Relaxed surfaces of BO2H (P1)

Miller indices refer to the conventional cell with roughly a = 4.1 Å, b = 4.1 Å, c = 4.2 Å, alpha = 115.9°, beta = 115.9°, gamma = 90.6°. A slab's termination, or an adsorbate's site, needn't be the most stable one. Unless it was free, the lattice is the bulk crystal's, which may come from another functional.

A (001) slab (8 B, 8 H and 16 O atoms), relaxed in r2SCAN with the first 15 atoms held:
32
Lattice="4.0657 0 0 -0.0009 4.1388 0 0 0 27.5327" pbc="T T F"
O 2.148 1.21 10.769
H 1.201 1.097 11.015
B 2.889 2.305 11.58
O 3.995 1.64 12.189
O 1.958 2.936 12.43
B 0.892 2.211 13.063
H 2.05 0.466 13.209
O 1.568 1.04 13.846
O 0.293 3.114 14.078
H 3.412 3.002 14.324
B 1.034 0.07 14.89
O 2.139 3.544 15.499
O 0.103 0.701 15.74
B 3.103 4.115 16.372
H 0.195 2.37 16.518
H 2.028 0.811 7.101
O 1.084 0.948 7.227
B 0.638 0.426 8.387
O 3.441 0.742 8.781
O 1.401 3.747 9.232
B 2.615 0.16 9.77
H 0.245 3.217 10.188
O 3.38 3.285 10.554
O 3.768 2.942 17.145
O 2.535 0.863 17.418
H 1.592 0.788 17.748
B 3.279 1.92 18.2
O 0.428 1.375 18.734
O 2.458 2.523 19.159
B 1.189 2.221 19.548
O 0.744 2.784 20.69
H 3.866 2.65 20.823
